Relaxed point defects in In2MgSiN4 (Pmn21)

Each is one defect in a periodic cell, named by the atoms that it adds and removes. Nearby atoms may have rearranged, and its site needn't be the most stable one. Unless it was free, the lattice is the bulk crystal's, which may come from another functional.

Mg in place of one N atom (In16Mg9N31Si8, charge +3), relaxed in r2SCAN:
64
Lattice="6.7298 5.7163 -5.383 6.7298 -5.7163 -5.383 -6.7298 5.7163 -5.383" pbc="T T T"
N 6.698 4.845 -14.385
In 5.005 3.944 -13.485
In 8.334 3.869 -13.506
N 10.096 1.026 -11.713
N 3.366 6.743 -11.739
N 1.416 4.003 -11.327
N 5.317 4.003 -11.326
N 8.363 3.957 -11.274
N 1.503 9.638 -11.162
In 8.279 1.75 -10.902
In 1.652 1.918 -10.89
In 5.079 1.918 -10.888
Si 6.825 4.762 -10.763
Mg 3.366 4.876 -10.826
In 1.631 7.514 -10.772
Si -0.006 10.444 -10.736
N 6.764 -0.871 -9.004
N -0.021 4.79 -9.029
N 6.753 4.79 -9.028
N 3.366 5.145 -8.751
N 10.096 -0.55 -8.744
N 1.868 1.885 -8.671
N 4.864 1.885 -8.67
N -1.938 1.963 -8.711
N 8.67 1.964 -8.712
N 1.862 7.529 -8.608
N -1.89 7.553 -8.595
N 3.366 -0.56 -8.424
Si 3.366 1.151 -8.388
Mg -0.035 6.65 -8.177
In 5.128 -1.847 -8.123
In 8.457 -1.772 -8.102
Mg -0.009 0.98 -8.113
Mg 6.742 0.981 -8.114
Si 10.096 1.069 -8.101
In 1.7 3.988 -8.107
In 5.032 3.988 -8.107
Si -3.364 6.727 -8.063
Si 3.366 6.76 -8.083
In -1.595 4.008 -7.891
In 8.326 4.009 -7.888
N -3.364 6.682 -6.299
Mg 3.367 -0.526 -6.183
N -0.071 6.318 -6.099
N 0.128 0.687 -6.034
N 6.604 0.689 -6.033
N 5.101 -1.758 -5.893
N 1.491 3.958 -5.935
N 5.242 3.959 -5.936
N -1.5 3.921 -5.781
In 5.181 -3.964 -5.517
Si 6.638 -0.954 -5.381
In -1.629 1.796 -5.39
In 1.833 1.885 -5.402
In 4.899 1.885 -5.404
Si 0.008 4.728 -5.354
Mg 3.367 4.871 -5.427
Mg -3.363 4.841 -5.347
Mg 3.361 -2.345 -4.42
N 3.365 -0.66 -3.267
N -1.86 1.813 -3.226
N 1.89 1.837 -3.211
Mg 0.036 0.934 -2.793
N 0.072 0.602 -0.714

Mg in place of one N atom (In16Mg9N31Si8, charge +5), loosely relaxed in r2SCAN:
64
Lattice="6.7298 5.7163 -5.383 6.7298 -5.7163 -5.383 -6.7298 5.7163 -5.383" pbc="T T T"
N 6.68 4.732 -14.461
In 8.432 3.935 -13.599
In 5.058 3.798 -13.471
N 3.318 6.668 -11.737
N 8.223 4.168 -11.431
N 5.238 3.933 -11.347
N 1.558 9.587 -11.319
N 1.498 3.847 -11.182
In 8.415 2.204 -10.971
In 1.615 1.68 -10.795
In 4.98 1.902 -10.788
Si -0.011 4.703 -10.753
Mg 3.397 4.841 -10.826
Si 6.682 4.765 -10.794
Si 0.082 10.353 -10.817
In 1.65 7.512 -10.727
Mg 8.475 -0.037 -9.946
N 6.814 -1.031 -9.082
N 6.738 4.709 -9.067
N -0.041 4.72 -8.999
N 10.028 -0.691 -8.764
N 3.429 -0.645 -8.754
N 8.574 1.71 -8.748
N 4.841 1.769 -8.657
N 3.381 5.057 -8.711
N -1.9 1.742 -8.65
N 1.841 1.695 -8.611
N -1.871 7.445 -8.593
In 1.752 3.786 -8.531
N 1.839 7.495 -8.524
In -1.747 3.825 -8.151
In 5.007 -1.887 -8.054
Mg -0.056 0.86 -8.105
Si 3.378 0.98 -8.097
Si 10.09 0.999 -8.076
In 5.056 3.838 -8.126
In 8.412 3.836 -8.103
Mg -0.008 6.547 -8.083
Si -3.353 6.646 -8.081
Mg 6.666 0.955 -8.028
Si 3.309 6.661 -8.017
In 8.466 -2.002 -7.918
N 3.39 1.007 -6.348
N -3.371 6.662 -6.34
N 3.242 6.561 -6.221
N 6.751 0.587 -6.019
N -0.112 0.698 -6.02
N 5.435 3.749 -6.032
N -1.626 3.877 -5.965
N 5.247 -1.796 -5.936
N 0.087 6.31 -5.949
In 5.067 -3.832 -5.421
Mg 3.428 -0.87 -5.444
In 5.095 1.774 -5.358
Mg -3.441 4.819 -5.444
In 1.681 1.476 -5.315
In -1.77 1.803 -5.321
Si -0.549 4.905 -5.258
Mg 4.164 5.003 -5.279
N 3.341 -0.68 -3.371
N 1.857 1.723 -3.223
N -1.927 1.754 -3.146
Mg -0.052 0.817 -2.73
N -0.079 0.56 -0.674

Mg in place of one N atom (In16Mg9N31Si8, charge -1), loosely relaxed in r2SCAN:
64
Lattice="6.7298 5.7163 -5.383 6.7298 -5.7163 -5.383 -6.7298 5.7163 -5.383" pbc="T T T"
N 6.621 4.704 -14.42
In 4.962 3.696 -13.395
In 8.373 3.888 -13.432
N 3.379 6.72 -11.748
N 6.555 0.776 -11.413
N 1.431 3.921 -11.413
N 8.167 3.89 -11.269
N 5.178 3.958 -11.302
N 1.561 9.599 -11.323
Mg 3.305 4.841 -10.877
In 1.607 1.82 -10.824
In 8.332 1.775 -10.804
Si 0.111 10.328 -10.801
In 4.949 1.895 -10.681
Si 6.681 4.713 -10.74
In 1.688 7.518 -10.726
Mg 11.508 -0.162 -10.042
N -0.009 4.69 -9.074
N 6.656 -0.885 -9.025
N 6.637 4.657 -8.996
N 3.361 5.161 -8.868
N 10.035 -0.686 -8.768
N 3.245 -0.645 -8.804
N -1.92 1.653 -8.782
N 1.811 1.742 -8.685
N 8.555 1.755 -8.629
N -1.949 7.395 -8.637
N 4.78 1.785 -8.549
N 1.84 7.507 -8.544
In 8.314 -1.983 -8.224
In 4.949 -1.727 -8.17
Mg 0.019 0.871 -8.069
Mg 6.68 0.921 -8.065
Si 3.278 0.963 -8.089
Si 10.025 0.979 -8.093
In -1.668 3.779 -8.12
In 8.379 3.837 -8.122
Mg -0.054 6.529 -8.107
Si 3.337 6.684 -8.07
In 1.701 3.864 -7.993
In 4.865 3.89 -8.029
Si -3.422 6.616 -8.02
N 3.324 0.806 -6.371
N 3.378 6.533 -6.272
N -3.385 6.664 -6.285
N 5.185 -1.62 -5.99
N 0.011 0.624 -5.995
N 6.728 0.695 -5.993
N -1.494 3.909 -5.942
N 5.311 3.893 -5.895
In 5.056 -3.624 -5.682
Mg 2.568 4.568 -5.542
Mg -3.355 4.811 -5.46
Si 6.73 -0.953 -5.419
Mg 3.283 -0.897 -5.358
In 4.942 1.806 -5.432
In 1.73 1.953 -5.379
Si -0.037 4.84 -5.427
In -1.636 1.82 -5.338
N 3.362 -0.74 -3.279
N 1.777 1.58 -3.08
N -1.899 1.829 -3.133
Mg -0.061 0.787 -2.709
N -0.121 0.568 -0.588

Mg in place of one N atom (In16Mg9N31Si8, charge +2, atomic moments summing to 0.6 μB), loosely relaxed in r2SCAN:
64
Lattice="6.7298 5.7163 -5.383 6.7298 -5.7163 -5.383 -6.7298 5.7163 -5.383" pbc="T T T"
N 6.607 4.725 -14.442
In 8.349 3.883 -13.473
In 4.982 3.713 -13.396
N 3.345 6.638 -11.754
N 1.425 3.904 -11.327
N 5.226 3.871 -11.293
N 8.183 3.917 -11.311
N 1.54 9.591 -11.317
In 1.632 1.803 -10.789
In 8.379 1.857 -10.785
Si 6.699 4.702 -10.754
Mg 3.329 4.782 -10.836
Si 0.089 10.342 -10.825
In 5.042 1.786 -10.735
In 1.685 7.509 -10.736
Mg 11.519 -0.155 -10.053
N 6.658 -0.961 -8.97
N -0.037 4.663 -9.035
N 6.688 4.705 -9.015
N 10.011 -0.704 -8.811
N -1.939 1.655 -8.779
N 3.372 5.115 -8.805
N 3.261 -0.624 -8.743
N 1.82 1.761 -8.658
N 4.81 1.767 -8.591
N 8.54 1.754 -8.627
N -1.892 7.409 -8.621
N 1.854 7.494 -8.549
In 8.348 -1.918 -8.072
In 4.91 -1.778 -8.127
Mg -0.008 0.878 -8.091
Si 3.297 1.003 -8.077
Si 10.006 0.962 -8.101
In -1.738 3.784 -8.136
In 1.714 3.846 -8.127
In 8.389 3.839 -8.111
In 4.965 3.876 -8.074
Mg -0.018 6.51 -8.123
Si 3.343 6.677 -8.05
Mg 6.686 0.906 -8.048
N 3.273 1.022 -6.329
N 3.383 6.567 -6.257
N -3.381 6.681 -6.329
N 5.16 -1.6 -5.976
N -0.049 0.62 -6.019
N 6.73 0.678 -5.978
N 0.045 6.22 -6.026
N -1.589 3.85 -5.933
N 5.276 3.911 -5.928
In 5.068 -3.607 -5.643
Mg 2.581 4.745 -5.559
Si 6.708 -0.956 -5.388
Mg 3.262 -0.803 -5.395
In 5.007 1.832 -5.405
In 1.561 1.958 -5.431
Mg -3.418 4.83 -5.436
In -1.721 1.755 -5.337
Si -0.231 4.682 -5.287
N 3.334 -0.702 -3.313
N 1.845 1.732 -3.227
N -1.9 1.808 -3.143
Mg -0.018 0.833 -2.728
Si 3.34 0.936 -2.693
N -0.088 0.6 -0.609

Mg in place of one N atom (In16Mg9N31Si8, charge +4, atomic moments summing to 0.5 μB), loosely relaxed in r2SCAN:
64
Lattice="6.7298 5.7163 -5.383 6.7298 -5.7163 -5.383 -6.7298 5.7163 -5.383" pbc="T T T"
N 6.696 4.836 -14.388
In 8.328 3.863 -13.503
In 5.001 3.963 -13.47
N 10.095 1.027 -11.714
N 3.366 6.729 -11.746
N 1.418 3.996 -11.32
N 5.315 3.995 -11.32
N 8.362 3.957 -11.276
N 1.503 9.634 -11.17
In 8.281 1.75 -10.902
In 1.651 1.92 -10.889
In 5.08 1.92 -10.889
Si 6.826 4.751 -10.762
Mg 3.366 4.87 -10.823
In 1.657 7.513 -10.771
Si 0.005 10.453 -10.737
N 6.765 -0.879 -9.006
N -0.021 4.793 -9.031
N 6.752 4.793 -9.03
N 3.366 5.147 -8.754
N 10.096 -0.552 -8.749
N 1.87 1.881 -8.651
N 4.862 1.881 -8.65
N -1.939 1.962 -8.715
N 8.67 1.962 -8.715
N 1.861 7.527 -8.609
N -1.892 7.557 -8.593
Si 3.366 1.134 -8.46
N 3.366 -0.564 -8.404
Mg -0.019 6.641 -8.161
In 5.134 -1.854 -8.12
In 8.46 -1.754 -8.087
Mg -0.022 0.977 -8.128
Mg 6.753 0.977 -8.127
Si 10.096 1.068 -8.106
In 1.704 3.992 -8.119
In 5.028 3.993 -8.12
Si -3.364 6.718 -8.073
Si 3.366 6.759 -8.082
In -1.591 4.004 -7.899
In 8.323 4.004 -7.898
N -3.364 6.683 -6.301
Mg 3.366 -0.549 -6.166
N -0.078 6.324 -6.092
N 0.109 0.675 -6.049
N 6.623 0.675 -6.048
N 5.1 -1.759 -5.893
N 1.49 3.976 -5.948
N 5.242 3.976 -5.949
N -1.501 3.917 -5.787
In 5.18 -3.966 -5.519
Si 6.637 -0.966 -5.379
In -1.655 1.796 -5.388
Si -0.003 4.736 -5.355
Mg -3.364 4.826 -5.366
Mg 3.366 4.879 -5.428
In 1.668 1.943 -5.344
In 5.064 1.943 -5.344
Mg 3.365 -2.362 -4.411
N 3.366 -0.655 -3.289
N -1.86 1.811 -3.226
N 1.894 1.84 -3.21
Mg 0.021 0.925 -2.777
N 0.079 0.609 -0.708

Mg in place of one Si atom (In16Mg9N32Si7, charge -2), loosely relaxed in r2SCAN:
64
Lattice="6.7298 5.7163 -5.383 6.7298 -5.7163 -5.383 -6.7298 5.7163 -5.383" pbc="T T T"
N 6.73 4.742 -14.389
In 5.017 3.893 -13.467
In 8.442 3.893 -13.467
Si 3.376 6.714 -13.45
N 3.373 6.698 -11.704
N 6.73 0.656 -11.328
N 1.742 3.823 -11.339
N 5.26 3.933 -11.306
N 8.201 3.933 -11.306
N 1.503 9.683 -11.28
In 1.693 1.825 -10.774
In 5.034 1.848 -10.784
In 8.426 1.848 -10.784
Si 6.73 4.717 -10.758
Mg 3.4 4.826 -10.791
In 1.651 7.558 -10.77
Si 0 10.45 -10.755
N 6.73 -0.985 -8.985
N 6.73 4.733 -9.009
N 0 4.783 -8.797
N 3.362 -0.623 -8.725
N 10.098 -0.623 -8.725
N 3.379 5.068 -8.714
N -1.862 1.769 -8.587
N 1.862 1.769 -8.587
N 4.819 1.807 -8.632
N 8.641 1.807 -8.633
N -1.892 7.517 -8.589
N 1.892 7.518 -8.588
In 5.017 -1.85 -8.05
Mg 0 0.89 -8.098
Mg 6.73 0.92 -8.147
Si 3.354 0.997 -8.067
In -1.685 3.881 -8.08
In 1.685 3.881 -8.08
In 5.028 3.876 -8.057
In 8.432 3.876 -8.056
Si -3.368 6.691 -8.066
Si 3.369 6.691 -8.066
In 8.444 -1.85 -8.05
Mg 0 6.609 -8.042
N 3.358 0.982 -6.32
N -3.344 6.628 -6.329
N 3.344 6.628 -6.329
N 6.73 0.878 -6.149
N 4.988 -1.894 -5.957
N 0 0.632 -6.012
N -1.494 3.922 -5.874
N 1.495 3.922 -5.874
N 5.227 3.966 -5.898
In 5.037 -3.892 -5.391
Mg 6.73 -0.991 -5.405
Mg 3.331 -0.891 -5.408
In -1.666 1.838 -5.385
In 1.667 1.838 -5.385
In 5.079 1.841 -5.387
Mg -3.352 4.818 -5.397
Mg 3.352 4.818 -5.397
Si 0 4.715 -5.348
N 3.351 -0.648 -3.331
N -1.874 1.756 -3.232
N 1.874 1.756 -3.233
Mg 0 0.882 -2.707
N 0 0.641 -0.629

Mg in place of one Si atom (In16Mg9N32Si7, charge -1, atomic moments summing to 0.7 μB), relaxed in r2SCAN:
64
Lattice="6.7298 5.7163 -5.383 6.7298 -5.7163 -5.383 -6.7298 5.7163 -5.383" pbc="T T T"
N 6.73 4.744 -14.387
In 5.022 3.894 -13.459
In 8.439 3.894 -13.459
Si 3.373 6.713 -13.447
N 3.369 6.696 -11.702
N 1.748 3.821 -11.352
N 6.73 0.651 -11.339
N 5.261 3.929 -11.301
N 8.199 3.929 -11.301
N 1.5 9.68 -11.285
In 1.693 1.814 -10.76
In 5.04 1.846 -10.783
In 8.42 1.846 -10.784
Si 6.73 4.717 -10.752
Mg 3.416 4.827 -10.787
In 1.676 7.573 -10.76
Si 0 10.448 -10.749
N 6.73 -0.988 -8.985
N 6.73 4.737 -9.005
N 0.001 4.765 -8.82
N 3.357 -0.622 -8.723
N 10.103 -0.623 -8.723
N 3.375 5.07 -8.71
N -1.863 1.774 -8.585
N 1.864 1.774 -8.585
N 4.828 1.802 -8.625
N 8.632 1.802 -8.625
N -1.886 7.514 -8.589
N 1.886 7.514 -8.589
Mg 6.73 0.913 -8.168
In 5.007 -1.852 -8.077
In 8.452 -1.851 -8.077
Mg 0 0.889 -8.091
Si 3.358 0.997 -8.065
In -1.697 3.88 -8.065
In 1.697 3.88 -8.064
In 5.031 3.879 -8.065
In 8.429 3.878 -8.065
Si -3.368 6.696 -8.066
Si 3.369 6.695 -8.066
Mg 0.001 6.614 -8.048
N 3.361 0.98 -6.319
N -3.35 6.641 -6.326
N 3.349 6.639 -6.326
N 6.731 0.895 -6.148
N 4.981 -1.897 -5.97
N 0 0.631 -6.012
N -1.493 3.921 -5.872
N 1.494 3.921 -5.871
N 5.231 3.963 -5.902
In 5.036 -3.903 -5.378
Mg 6.728 -1.002 -5.425
Mg 3.314 -0.89 -5.404
In -1.663 1.833 -5.386
In 1.663 1.833 -5.386
In 5.055 1.856 -5.377
Mg -3.353 4.82 -5.397
Mg 3.353 4.819 -5.396
Si 0 4.715 -5.349
N 3.356 -0.645 -3.327
N -1.874 1.76 -3.231
N 1.875 1.761 -3.231
Mg 0 0.884 -2.707
N 0 0.644 -0.627

Mg in place of one In atom (In15Mg9N32Si8, charge -1), relaxed in r2SCAN:
64
Lattice="6.7298 5.7163 -5.383 6.7298 -5.7163 -5.383 -6.7298 5.7163 -5.383" pbc="T T T"
N 6.727 4.726 -14.389
In 5.029 3.881 -13.456
In 8.432 3.884 -13.461
Si 3.368 6.706 -13.446
N 3.315 1.011 -11.692
N 3.365 6.678 -11.697
N 1.477 3.885 -11.258
N 5.244 3.931 -11.288
N 8.221 3.931 -11.29
N 1.485 9.633 -11.293
Mg 1.676 1.838 -10.778
In 5.016 1.83 -10.773
In 8.399 1.837 -10.767
Si 0.015 4.707 -10.757
Si 6.73 4.728 -10.758
Mg 3.342 4.806 -10.785
In 1.665 7.546 -10.766
Si 0.007 10.464 -10.758
N 6.743 -0.985 -9.008
N -0.008 4.757 -9.006
N 6.734 4.759 -9.009
N 3.371 -0.641 -8.702
N 10.083 -0.644 -8.701
N 1.892 1.775 -8.666
N 3.366 5.08 -8.703
N -1.876 1.784 -8.601
N 4.864 1.785 -8.595
N 8.608 1.788 -8.598
N -1.873 7.503 -8.596
N 1.882 7.502 -8.594
In 5.034 -1.835 -8.076
Mg 0.033 0.891 -8.142
Mg 6.731 0.877 -8.1
Si 3.349 1.008 -8.079
In 1.697 3.836 -8.133
In -1.699 3.88 -8.076
In 5.036 3.881 -8.079
In 8.429 3.884 -8.073
Mg 0.001 6.598 -8.083
Si 3.372 6.707 -8.056
In 8.423 -1.861 -8.02
Si -3.37 6.718 -8.036
N 3.365 0.977 -6.323
N 3.378 6.697 -6.309
N 6.79 -5.06 -5.978
N 0.004 0.637 -6.037
N 6.73 0.634 -6.016
N -0.007 6.361 -6
N 5.234 -1.782 -5.907
N -1.498 3.933 -5.903
N 1.482 3.933 -5.94
N 5.243 3.935 -5.91
In 5.116 -3.888 -5.394
Mg 3.369 -0.875 -5.4
In -1.662 1.829 -5.386
In 1.667 1.845 -5.393
In 5.064 1.837 -5.384
Si 0.002 4.72 -5.374
Mg 3.356 4.831 -5.407
Mg -3.393 4.878 -5.408
N 3.365 -0.634 -3.316
N -1.866 1.781 -3.213
N 1.882 1.787 -3.241
Mg 0.029 0.89 -2.668

Si in place of one N atom (In16Mg8N31Si9, charge +1, atomic moments summing to 1.1 μB), loosely relaxed in r2SCAN:
64
Lattice="6.7298 5.7163 -5.383 6.7298 -5.7163 -5.383 -6.7298 5.7163 -5.383" pbc="T T T"
N 6.723 4.737 -14.394
In 5.058 3.836 -13.441
In 8.41 3.874 -13.435
Si 3.366 6.748 -13.425
N 3.367 6.759 -11.695
N 6.638 0.701 -11.369
N 1.489 3.94 -11.284
N 5.23 3.915 -11.303
N 8.207 3.899 -11.275
N 1.518 9.649 -11.296
In 1.64 1.803 -10.869
Mg 3.403 4.883 -10.897
In 8.39 1.794 -10.762
Si 0.049 10.414 -10.755
In 4.986 1.884 -10.722
Si 6.709 4.674 -10.746
In 1.667 7.569 -10.74
N 6.727 4.735 -9.008
N -0.02 4.766 -9.028
N 6.639 -0.898 -8.924
N 3.441 5.147 -8.832
N 3.332 -0.655 -8.717
N 1.867 1.733 -8.693
N 10.123 -0.629 -8.629
N -1.873 1.804 -8.605
N 4.814 1.808 -8.573
N 8.602 1.78 -8.606
N -1.895 7.495 -8.622
N 1.865 7.497 -8.572
In 1.799 3.855 -8.474
In 8.399 -1.805 -8.114
Mg -0.002 0.886 -8.109
Si 3.342 0.967 -8.082
Mg 6.709 0.952 -8.052
In -1.696 3.897 -8.053
In 5.013 3.901 -8.065
In 8.428 3.872 -8.078
Mg -0.015 6.599 -8.081
Si -3.356 6.698 -8.053
Si 3.375 6.727 -8.083
In 4.972 -1.827 -8.046
N 3.382 0.855 -6.339
N -3.363 6.676 -6.321
N 3.395 6.708 -6.324
N -0.049 0.583 -6.033
N 6.737 0.665 -6.004
Si 1.672 3.933 -5.969
N 5.246 -1.77 -5.912
N 5.347 3.873 -5.935
N -1.612 3.96 -5.873
In 5.094 -3.81 -5.38
Mg 3.382 -0.974 -5.391
Si 6.718 -0.961 -5.39
In 5.033 1.817 -5.402
In -1.66 1.851 -5.363
Mg -3.43 4.842 -5.392
In 1.695 1.5 -5.285
Si -0.248 4.843 -5.263
Mg 3.825 5.016 -5.26
N 3.356 -0.636 -3.334
N -1.868 1.816 -3.205
N 1.846 1.773 -3.149
Mg -0.047 0.863 -2.696
N -0.042 0.613 -0.633

Si in place of one N atom (In16Mg8N31Si9, charge +3), loosely relaxed in r2SCAN:
64
Lattice="6.7298 5.7163 -5.383 6.7298 -5.7163 -5.383 -6.7298 5.7163 -5.383" pbc="T T T"
N 6.684 4.821 -14.379
In 8.439 3.904 -13.663
In 5.025 3.919 -13.441
N 3.365 6.756 -11.754
N 3.365 1.099 -11.645
N 1.291 3.968 -11.318
N 5.442 3.966 -11.318
N 1.428 9.625 -11.196
In 8.336 1.77 -10.919
In 1.645 1.89 -10.762
In 5.086 1.89 -10.762
Si 6.866 4.846 -10.76
Mg 3.364 4.87 -10.845
In 1.638 7.528 -10.759
N 6.778 -0.894 -8.996
N 3.366 -0.717 -9.043
N -0.016 4.788 -9.034
N 6.747 4.788 -9.035
N -1.945 1.977 -8.754
N 8.674 1.977 -8.753
N 3.365 5.109 -8.775
N 10.095 -0.568 -8.705
N 1.902 1.771 -8.573
N 4.829 1.771 -8.573
N 1.858 7.511 -8.588
N -1.879 7.541 -8.538
In 5.023 -1.812 -8.282
Si 3.365 0.841 -8.293
In 8.436 -1.798 -8.058
Mg 0.002 0.954 -8.1
Mg 6.73 0.955 -8.098
Si 10.096 1.074 -8.124
In 1.721 3.901 -8.114
In 5.01 3.901 -8.114
Mg -0.032 6.644 -8.131
Si 3.365 6.724 -8.099
Si -3.364 6.756 -7.995
In -1.537 3.965 -7.891
In 8.268 3.966 -7.891
N 3.366 6.702 -6.347
Si 3.366 -0.33 -6.205
N -0.039 6.345 -6.058
N 0.117 0.746 -6.013
N 6.615 0.747 -6.012
N 1.878 -1.481 -5.924
N 4.855 -1.481 -5.925
N 1.532 3.959 -5.936
N 5.201 3.958 -5.936
N -1.426 3.907 -5.813
Mg -3.364 4.842 -5.646
In 5.125 -3.941 -5.537
Si 6.595 -0.87 -5.377
In -1.636 1.81 -5.376
Si 0.054 4.73 -5.351
Si 6.678 4.731 -5.351
Mg 3.367 4.846 -5.397
In 1.827 1.895 -5.314
In 4.905 1.895 -5.314
Mg 3.364 -2.186 -4.403
N -1.858 1.794 -3.205
N 1.88 1.824 -3.156
N 3.366 -0.685 -3.019
Mg 0.032 0.928 -2.748
N 0.039 0.63 -0.675

Si in place of one N atom (In16Mg8N31Si9, charge +5), loosely relaxed in r2SCAN:
64
Lattice="6.7298 5.7163 -5.383 6.7298 -5.7163 -5.383 -6.7298 5.7163 -5.383" pbc="T T T"
N 6.671 4.857 -14.386
In 8.33 3.861 -13.656
In 5.005 3.917 -13.482
N 3.366 6.738 -11.753
N 3.365 1.132 -11.624
N 1.288 3.972 -11.357
N 5.443 3.971 -11.355
N 1.475 9.639 -11.126
In 8.35 1.753 -10.906
Mg 3.365 4.854 -10.872
In 1.597 1.926 -10.841
In 5.135 1.925 -10.841
Si 6.871 4.819 -10.773
In 1.645 7.497 -10.773
N 6.79 -0.859 -9.003
N -0.03 4.798 -9.049
N 6.761 4.799 -9.048
N 3.365 5.142 -8.809
N 10.095 -0.568 -8.731
N -1.942 1.97 -8.735
N 8.673 1.97 -8.734
N 1.866 1.872 -8.627
N 4.866 1.872 -8.626
N -1.9 7.524 -8.602
N 1.86 7.524 -8.605
Si 3.366 1.174 -8.388
In 5.132 -1.856 -8.271
Mg -0.042 6.647 -8.158
In 8.456 -1.801 -8.101
N 3.366 -0.527 -8.075
Mg -0.031 0.976 -8.116
Mg 6.763 0.976 -8.115
Si 10.096 1.06 -8.114
In 1.711 4.001 -8.12
In 5.02 4.001 -8.122
Si 3.365 6.742 -8.102
Si -3.365 6.74 -8.002
In -1.489 3.938 -7.862
In 8.22 3.939 -7.862
N 3.365 6.68 -6.359
Si 3.365 -0.634 -6.303
N -0.026 6.333 -6.087
N 0.115 0.712 -6.048
N 6.616 0.713 -6.047
N 1.512 3.928 -5.95
N 5.22 3.929 -5.952
N 1.862 -1.581 -5.888
N 4.869 -1.582 -5.888
Mg -3.364 4.844 -5.863
N -1.473 3.922 -5.744
In 5.11 -3.964 -5.524
Si 6.591 -0.898 -5.39
In -1.642 1.781 -5.389
In 1.788 1.848 -5.375
In 4.944 1.85 -5.375
Si 0.047 4.733 -5.352
Si 6.685 4.733 -5.352
Mg 3.366 4.831 -5.414
Mg 3.366 -2.236 -4.282
N -1.86 1.807 -3.221
N 1.9 1.806 -3.218
N 3.365 -0.727 -2.888
Mg 0.043 0.931 -2.774
N 0.028 0.617 -0.702

Si in place of one N atom (In16Mg8N31Si9, charge +7), loosely relaxed in r2SCAN:
64
Lattice="6.7298 5.7163 -5.383 6.7298 -5.7163 -5.383 -6.7298 5.7163 -5.383" pbc="T T T"
N 6.743 4.704 -14.371
In 5.18 3.514 -13.772
In 8.499 3.905 -13.491
Si 4.702 5.827 -12.642
N 3.427 6.714 -11.748
N 10.09 0.966 -11.628
N 5.352 4.673 -11.596
N 1.507 3.932 -11.278
N 8.206 3.961 -11.329
N 1.47 9.601 -11.292
In 8.355 1.834 -10.882
In 1.777 1.896 -10.835
Si 0.001 10.397 -10.754
Si 6.783 4.515 -10.668
Si 0.019 4.679 -10.71
In 1.572 7.554 -10.682
In 5.047 1.455 -10.589
Mg 3.209 4.859 -10.622
N 6.779 -0.971 -8.975
N 0.03 4.654 -8.979
N 6.662 4.79 -9.034
N 3.402 -0.617 -8.758
Mg 0.153 0.964 -8.774
N 8.446 1.91 -8.71
N -1.85 7.276 -8.708
N 1.938 1.826 -8.649
N 3.371 5.091 -8.637
N 1.894 7.51 -8.559
N 10.231 -0.561 -8.467
N 4.875 1.8 -8.52
N -1.841 1.596 -8.415
Si 9.828 1.199 -8.189
Mg 6.732 0.877 -8.065
Si 3.34 0.986 -8.07
Mg 0.039 6.496 -8.103
Si -3.344 6.617 -8.069
In 8.433 -1.845 -8.007
In 5.059 -1.727 -7.978
In -1.657 3.87 -8.04
In 1.72 3.859 -8.025
In 4.982 3.888 -7.995
In 8.368 3.954 -8.039
Si 3.356 6.701 -7.991
N 3.306 0.892 -6.324
N -3.32 6.68 -6.338
N 6.791 0.576 -6.021
N 0.019 6.312 -6.034
N 6.772 -5.067 -5.868
N 1.549 3.945 -5.863
N -1.455 3.96 -5.9
N 5.229 -1.775 -5.836
N 5.224 3.882 -5.829
In 5.07 -3.845 -5.503
In 5.092 1.71 -5.521
Mg -3.441 4.821 -5.437
Mg 3.413 4.865 -5.351
Mg 3.365 -0.92 -5.336
In 1.911 1.987 -5.266
Si 0.059 4.699 -5.324
In -1.907 2.135 -5.092
N 3.354 -0.737 -3.273
N 1.899 1.758 -3.171
N -1.857 1.817 -3.06
Mg 0.013 0.916 -2.628

Si in place of one N atom (In16Mg8N31Si9, charge -1), relaxed in r2SCAN:
64
Lattice="6.7298 5.7163 -5.383 6.7298 -5.7163 -5.383 -6.7298 5.7163 -5.383" pbc="T T T"
N 6.737 4.722 -14.389
In 5.067 3.828 -13.426
In 8.419 3.873 -13.41
Si 3.393 6.754 -13.404
N 10.168 1.041 -11.72
N 3.374 6.793 -11.677
N 6.602 0.734 -11.386
N 1.476 3.965 -11.39
N 5.201 3.896 -11.281
N 8.195 3.862 -11.253
N 1.511 9.653 -11.307
In 1.653 1.861 -10.889
Mg 3.367 4.886 -10.906
In 8.392 1.734 -10.777
Si 0.046 10.421 -10.752
In 4.973 1.872 -10.696
Si 6.69 4.651 -10.741
In 1.662 7.58 -10.733
N -0.002 4.766 -9.07
N 6.71 4.709 -8.999
N 6.617 -0.865 -8.94
N 3.417 5.153 -8.849
N 3.328 -0.669 -8.723
N 1.887 1.728 -8.735
N 10.184 -0.606 -8.578
N -1.851 1.824 -8.589
N 8.622 1.77 -8.608
N -1.908 7.483 -8.624
N 1.874 7.505 -8.571
N 4.815 1.805 -8.546
In 8.421 -1.825 -8.265
In 1.755 3.858 -8.285
In 4.987 -1.827 -8.058
Mg 0.027 0.885 -8.114
Si 3.332 0.957 -8.08
In 4.968 3.911 -8.058
In 8.426 3.862 -8.089
Mg -0.01 6.589 -8.095
Si 3.393 6.727 -8.093
Mg 6.714 0.951 -8.045
In -1.655 3.915 -8.045
Si -3.373 6.679 -8.042
N 3.368 0.815 -6.343
N -3.36 6.665 -6.309
N -0.055 0.524 -6.053
N 6.723 0.693 -5.999
N 5.246 -1.762 -5.922
Si 1.706 3.908 -5.869
N 5.338 3.896 -5.926
N -1.624 3.98 -5.876
In 5.113 -3.798 -5.367
Mg 3.371 -0.972 -5.38
Si 6.731 -0.956 -5.423
In 4.984 1.83 -5.413
In -1.612 1.865 -5.386
Mg -3.437 4.841 -5.389
In 1.654 1.583 -5.323
Si -0.206 4.846 -5.305
Mg 3.755 5.015 -5.252
N 3.368 -0.662 -3.321
N -1.848 1.813 -3.229
N 1.831 1.702 -3.114
Mg -0.039 0.847 -2.687
N -0.029 0.623 -0.614
